Relaxed structures from a DFT study of these cases:
- a Si dangling bond (backed by three Si) with added Cl near the interface of HfO2 on Si(001)
- a Si dangling bond (backed by three Si) near the interface of HfO2 on Si(001)

They can include metastable forms and reference structures, such as a clean host or a free molecule. Learned potentials proposed many of the starting structures, and made any amorphous part.

A periodic cell (ClH3Hf39O90Si104), relaxed in r2SCAN:
237
Lattice="10.8885 0 0 0 10.8885 0 -0.3885 -0.5417 31.6355" pbc="T T T"
O 6.59 9.674 0.021
O 1.407 9.418 0.162
O 1.214 4.183 0.293
Si 7.691 8.444 0.406
Si 0.196 10.504 0.406
Si 5.492 10.827 0.509
Si 2.415 3.092 0.562
Si -0.003 5.225 0.645
Si 2.465 8.285 0.697
Si 5.894 4.99 0.759
Si 7.544 3.239 1.012
Si 1.252 1.347 1.703
Si 9.386 9.504 1.73
Si 4.017 4.12 1.93
Si 1.187 6.795 1.948
Si 6.734 6.847 1.904
Si 4.001 9.576 1.888
Si 6.613 1.374 2.012
Si 9.4 4.123 2.073
Si 8.097 -0.007 3.194
Si 2.592 0.056 3.193
Si 10.795 2.639 3.218
Si 5.324 8.174 3.245
Si 10.687 8.18 3.225
Si 2.627 5.477 3.264
Si 5.243 2.715 3.355
Si 8.079 5.558 3.362
Si 1.206 9.558 4.545
Si 9.415 1.338 4.603
Si 1.259 4.058 4.57
Si 6.664 4.12 4.625
Si 3.95 6.841 4.629
Si 6.713 9.537 4.573
Si 3.9 1.349 4.669
Si 9.432 6.866 4.706
Si 5.328 -0.013 5.946
Si 8.04 2.723 5.941
Si 2.559 8.196 5.94
Si 10.754 -0.01 5.968
Si 2.569 2.731 6.001
Si 10.799 5.431 5.956
Si 5.297 5.464 5.988
Si 8.029 8.207 6
Si 1.205 1.362 7.329
Si 6.673 1.361 7.317
Si 9.406 4.082 7.296
Si 1.24 6.805 7.333
Si 6.669 6.827 7.328
Si 3.947 9.527 7.298
Si 3.943 4.09 7.351
Si 9.393 9.542 7.358
Si 2.587 0 8.648
Si 8.045 5.45 8.641
Si 8.02 0.006 8.707
Si 5.31 2.713 8.689
Si 10.741 2.727 8.677
Si 2.587 5.447 8.716
Si 5.285 8.164 8.674
Si 10.744 8.153 8.692
Si 3.917 1.345 10.034
Si 9.39 1.379 10.044
Si 6.692 4.104 10.004
Si 9.383 6.778 10.048
Si 1.244 9.524 10.013
Si 6.629 9.517 10.047
Si 1.207 4.069 10.061
Si 3.964 6.802 10.065
Si -0.106 0.011 11.358
Si 5.25 -0.017 11.404
Si 2.566 2.695 11.417
Si 8.042 2.769 11.373
Si 5.33 5.415 11.4
Si 10.743 5.427 11.429
Si 7.967 8.106 11.383
Si 2.586 8.169 11.39
Si 6.602 1.445 12.647
Si 9.377 9.512 12.603
Si 3.96 4.049 12.746
Si 1.263 6.785 12.745
Si 1.214 1.34 12.813
Si 9.386 4.076 12.817
Si 6.645 6.743 12.828
Si 3.903 9.501 12.809
Si 8.003 0.057 13.823
Si 10.704 8.158 13.972
Si 2.663 5.424 14.115
Si 2.559 -0.019 14.208
Si -0.111 2.737 14.188
Si 5.288 2.705 14.152
Si 8.012 5.377 14.226
Si 5.233 8.093 14.158
Si 6.697 9.601 15.16
Si 9.25 1.332 15.316
Si 9.486 6.772 15.424
Si 1.137 9.426 15.439
Si 1.327 4.098 15.533
Si 3.977 1.31 15.578
Si 6.611 4.026 15.627
Si 3.937 6.734 15.658
Si 8.117 8.338 16.436
Si 10.336 10.603 16.553
Si 0.352 5.872 16.73
Si 1.994 7.627 16.673
Si 5.561 -0.018 16.757
Si 7.69 2.291 16.81
Si 2.921 2.961 16.904
Si 5.149 5.201 17.112
O 9.188 9.484 17.195
O 6.645 1.101 17.343
O 6.981 7.642 17.326
O 4.035 4.02 17.58
O 10.59 0.429 18.015
H 8.388 2.833 18.001
O 4.999 9.877 17.957
H 2.161 8.067 18.075
O -0.006 5.414 18.237
O 2.366 2.311 18.3
O 5.74 5.75 18.54
Hf 5.965 7.981 19.032
Hf 9.231 10.213 19.288
O 7.71 8.973 19.401
Hf 0.992 1.382 19.457
O 1.658 10.272 19.522
O 3.893 7.85 19.564
Hf 3.657 9.964 19.685
O 10.571 2.823 19.778
O 8.564 6.135 19.827
O 8.082 0.873 19.866
O 4.328 1.021 19.93
O 5.966 2.994 19.998
Hf 10.099 4.84 19.962
Hf 3.944 3.13 20.206
O 10.109 8.718 20.278
Hf 6.812 4.93 20.427
O 2.473 4.517 20.484
O 8.49 3.757 20.645
O 5.466 9.675 20.602
O 6.508 7.112 20.746
O 10.481 0.356 20.765
Hf 6.245 0.828 20.759
O 4.803 5.025 21.049
O 2.086 1.938 21.069
Hf 3.317 6.573 21.12
Hf 8.379 7.824 21.148
Hf 9.193 1.985 21.366
O 0.337 5.258 21.53
Hf 0.844 9.55 21.456
O 1.505 7.617 21.567
O 2.933 10.041 21.617
O 7.574 9.902 21.878
O 7.281 1.917 22.151
O 4.078 2.825 22.246
Hf 1.641 3.782 22.275
O 4.392 7.634 22.308
O 9.119 6.325 22.394
O -0.241 2.807 22.544
O 6.885 4.927 22.476
O 5.231 0.411 22.63
Hf 3.19 0.837 22.73
Hf 5.669 9.068 22.739
O 10.152 8.711 22.82
O 3.032 5.387 22.927
Hf 0.142 6.739 22.988
Hf 5.02 4.485 23.228
O 7.404 7.956 23.233
O 1.044 -0.291 23.251
O 9.224 0.737 23.329
O 2.02 2.223 23.664
Hf 8.6 9.743 23.684
O 0.844 5.011 24.039
Hf 7.805 6.002 23.992
Hf 0.187 1.45 24.068
Hf 6.747 1.475 24.055
O 1.619 7.681 24.332
O 6.093 3.275 24.424
O 3.264 -0.296 24.468
O 5.684 5.987 24.487
O 6.646 10.342 24.467
O 4.936 8.557 24.729
O 9.908 6.639 24.816
Hf 2.611 5.937 24.935
O 3.653 4.173 25.086
O 8.535 4.415 25.149
Hf 1.612 9.54 25.222
O 5.053 1.344 25.488
O 0.224 2.832 25.52
O 8.028 1.506 25.661
Hf 10.483 4.768 25.742
O 8.854 9.577 25.665
O 0.685 0.368 25.776
O 7.609 6.994 25.848
Hf 4.779 10.266 25.839
Hf 5.631 7.232 26.099
Hf 4.312 2.932 26.448
O 1.382 5.59 26.515
O 3.625 6.768 26.501
Hf 9.379 7.734 26.551
Hf 7.704 3.303 26.729
O 0.318 8.674 26.709
O 3.038 9.407 26.721
O 5.837 4.208 26.873
O 6.188 9.168 27.009
Hf 7.965 -0.13 27.203
Hf 0.408 1.8 27.34
O 2.428 2.676 27.348
O 9.69 3.335 27.311
O 9.874 5.954 27.48
O 9.759 0.458 27.847
O 6.969 1.692 27.81
O 4.419 0.334 27.872
Hf 2.229 6.597 28.095
O 6.025 6.752 28.144
O 8.855 8.853 28.192
O 1.377 0.185 28.518
O 7.77 4.365 28.622
O 4.662 2.947 28.734
Hf -0.135 9.691 28.679
Hf 3.06 9.887 28.665
O 3.595 5.288 28.762
Hf 5.79 4.879 28.857
Hf 9.975 4.57 28.992
O 1.612 8.409 28.954
O 6.935 -0.422 29.067
O 0.437 2.932 29.083
Hf 5.612 1.165 29.225
Hf 2.415 3.592 29.167
O 1.103 5.317 29.162
Hf 6.397 8.509 29.162
O 4.439 8.641 29.367
O 7.507 7.416 30.512
O 10.207 10.208 30.522
Cl 7.743 2.076 30.681
O 2.728 2.415 30.739
O 4.644 0.2 30.791
O 5.475 4.762 30.809
O 9.732 5.062 30.912
H 2.72 7.057 31.177

A periodic cell (ClH3Hf39O90Si104), relaxed in HSE06:
237
Lattice="10.8885 0 0 0 10.8885 0 -0.3885 -0.5417 31.6355" pbc="T T T"
O 6.587 9.687 0.076
O 1.411 9.424 0.189
O 1.21 4.182 0.33
Si 7.683 8.459 0.427
Si 0.201 10.509 0.413
Si 5.497 10.845 0.54
Si 2.414 3.097 0.583
Si 0 5.232 0.659
Si 2.467 8.297 0.729
Si 5.892 4.996 0.773
Si 7.535 3.25 1.047
Si 1.249 1.352 1.719
Si 9.387 9.513 1.74
Si 4.016 4.127 1.947
Si 6.728 6.855 1.917
Si 3.999 9.592 1.912
Si 6.61 1.384 2.046
Si 1.185 6.801 1.966
Si 9.399 4.136 2.087
Si 8.1 -0.002 3.208
Si 2.586 0.065 3.21
Si 10.791 2.645 3.227
Si 10.681 8.186 3.235
Si 2.625 5.483 3.277
Si 5.32 8.181 3.258
Si 5.235 2.724 3.375
Si 8.073 5.567 3.371
Si 9.413 1.345 4.613
Si 1.255 4.062 4.577
Si 6.66 4.129 4.632
Si 3.946 6.848 4.638
Si 6.712 9.542 4.58
Si 1.2 9.563 4.553
Si 3.893 1.357 4.684
Si 9.426 6.873 4.715
Si 5.324 -0.008 5.949
Si 8.034 2.729 5.943
Si 2.552 8.201 5.944
Si 10.75 -0.005 5.973
Si 2.562 2.739 6.01
Si 10.794 5.435 5.957
Si 5.293 5.47 5.993
Si 8.024 8.213 6.007
Si 1.199 1.367 7.332
Si 6.668 1.366 7.316
Si 9.401 4.087 7.294
Si 1.234 6.809 7.332
Si 6.663 6.833 7.329
Si 3.942 9.531 7.297
Si 3.938 4.097 7.353
Si 9.388 9.548 7.36
Si 2.582 0.003 8.643
Si 8.04 5.454 8.636
Si 8.013 0.011 8.704
Si 5.304 2.716 8.685
Si 10.733 2.73 8.673
Si 2.58 5.452 8.713
Si 5.278 8.168 8.67
Si 10.738 8.156 8.688
Si 3.911 1.347 10.025
Si 9.383 1.383 10.037
Si 6.686 4.108 9.995
Si 9.377 6.78 10.04
Si 1.238 9.528 10.005
Si 6.622 9.521 10.039
Si 1.2 4.072 10.052
Si 3.957 6.806 10.058
Si -0.114 0.013 11.346
Si 5.242 -0.015 11.393
Si 2.557 2.695 11.402
Si 8.035 2.773 11.362
Si 5.323 5.417 11.386
Si 10.736 5.429 11.417
Si 7.959 8.108 11.368
Si 2.578 8.172 11.378
Si 6.594 1.447 12.63
Si 9.367 9.512 12.585
Si 3.951 4.049 12.724
Si 1.256 6.787 12.729
Si 1.206 1.341 12.797
Si 9.379 4.078 12.803
Si 6.638 6.746 12.811
Si 3.895 9.503 12.795
Si 7.994 0.056 13.802
Si 10.695 8.158 13.95
Si 5.278 2.707 14.128
Si 2.654 5.422 14.09
Si 5.224 8.093 14.137
Si 2.549 -0.019 14.189
Si -0.119 2.737 14.168
Si 8.003 5.381 14.205
Si 6.685 9.603 15.14
Si 9.244 1.328 15.291
Si 9.476 6.777 15.401
Si 1.125 9.424 15.415
Si 1.319 4.1 15.506
Si 3.968 1.313 15.55
Si 6.599 4.029 15.596
Si 3.928 6.728 15.626
Si 8.109 8.345 16.415
Si 10.326 10.599 16.536
Si 1.985 7.619 16.636
Si 5.548 -0.012 16.733
Si 0.339 5.87 16.702
Si 7.678 2.292 16.769
Si 2.913 2.963 16.876
Si 5.14 5.202 17.086
O 9.178 9.486 17.177
O 6.633 1.109 17.301
O 6.974 7.66 17.31
O 4.026 4.022 17.542
O 4.988 9.897 17.942
O 10.587 0.417 17.998
H 8.374 2.831 17.961
H 2.171 8.053 18.037
O -0.027 5.413 18.205
O 2.353 2.309 18.264
O 5.731 5.752 18.511
Hf 5.965 7.985 19.019
Hf 9.227 10.211 19.276
Hf 0.993 1.382 19.435
O 7.713 8.964 19.396
O 1.661 10.278 19.511
O 3.893 7.865 19.553
Hf 3.662 9.974 19.681
O 10.57 2.82 19.764
O 8.568 6.129 19.833
O 8.078 0.864 19.863
O 4.324 1.032 19.937
Hf 10.101 4.836 19.941
O 5.96 2.993 20.013
Hf 3.941 3.14 20.212
O 10.102 8.726 20.279
Hf 6.814 4.931 20.427
O 2.474 4.531 20.482
O 8.494 3.754 20.626
O 5.471 9.687 20.591
O 10.483 0.359 20.745
O 6.509 7.104 20.721
Hf 6.241 0.84 20.758
O 2.085 1.954 21.046
O 4.802 5.03 21.041
Hf 3.32 6.583 21.115
Hf 8.373 7.822 21.141
Hf 9.197 1.985 21.349
Hf 0.84 9.553 21.445
O 0.328 5.257 21.519
O 1.502 7.62 21.56
O 2.925 10.05 21.605
O 7.572 9.892 21.878
O 7.295 1.907 22.152
O 4.058 2.841 22.241
Hf 1.636 3.788 22.266
O 4.398 7.643 22.296
O 9.119 6.335 22.398
O -0.241 2.802 22.532
O 6.884 4.932 22.471
O 5.228 0.424 22.623
Hf 3.183 0.844 22.716
Hf 5.671 9.077 22.737
O 10.158 8.715 22.818
O 3.03 5.401 22.92
Hf 0.139 6.742 22.981
O 1.052 -0.286 23.242
Hf 5.016 4.497 23.219
O 7.401 7.953 23.224
O 9.233 0.729 23.329
O 2.014 2.226 23.647
Hf 8.597 9.739 23.679
O 0.846 5.017 24.032
Hf 7.808 6 23.993
Hf 0.188 1.452 24.058
Hf 6.742 1.476 24.055
O 1.615 7.683 24.328
O 6.06 3.264 24.399
O 6.642 10.341 24.446
O 3.274 -0.289 24.458
O 5.697 5.983 24.488
O 4.944 8.554 24.727
O 9.908 6.63 24.815
Hf 2.604 5.941 24.927
O 3.656 4.187 25.08
O 8.532 4.411 25.163
Hf 1.617 9.548 25.207
O 5.067 1.341 25.514
O 0.221 2.829 25.515
O 8.011 1.501 25.669
Hf 10.484 4.767 25.74
O 8.842 9.573 25.663
O 0.698 0.375 25.763
O 7.615 6.999 25.842
Hf 4.783 10.261 25.834
Hf 5.638 7.228 26.096
Hf 4.319 2.942 26.437
O 1.385 5.591 26.51
O 3.626 6.767 26.493
Hf 9.388 7.736 26.542
O 0.315 8.691 26.695
O 3.043 9.413 26.703
Hf 7.726 3.291 26.756
O 5.859 4.183 26.882
O 6.184 9.155 27.008
Hf 7.982 -0.137 27.217
Hf 0.426 1.798 27.332
O 2.442 2.67 27.346
O 9.713 3.344 27.314
O 9.885 5.956 27.481
O 9.78 0.454 27.842
O 7.011 1.681 27.847
O 4.436 0.311 27.885
Hf 2.243 6.58 28.088
O 6.026 6.735 28.143
O 8.873 8.857 28.184
O 1.39 0.175 28.511
O 7.783 4.354 28.636
Hf 3.064 9.876 28.646
O 4.674 2.93 28.735
Hf -0.124 9.689 28.676
O 3.608 5.267 28.75
Hf 5.796 4.859 28.868
O 1.62 8.393 28.931
Hf 9.997 4.572 28.996
O 6.941 -0.444 29.067
O 0.454 2.928 29.075
Hf 5.629 1.148 29.234
Hf 2.428 3.579 29.171
O 1.124 5.303 29.16
Hf 6.385 8.496 29.156
O 4.438 8.639 29.373
O 7.485 7.438 30.532
O 10.232 10.204 30.525
Cl 7.726 2.069 30.725
O 4.675 0.215 30.818
O 2.722 2.426 30.762
O 5.477 4.748 30.821
O 9.757 5.063 30.915
H 2.723 7.071 31.21
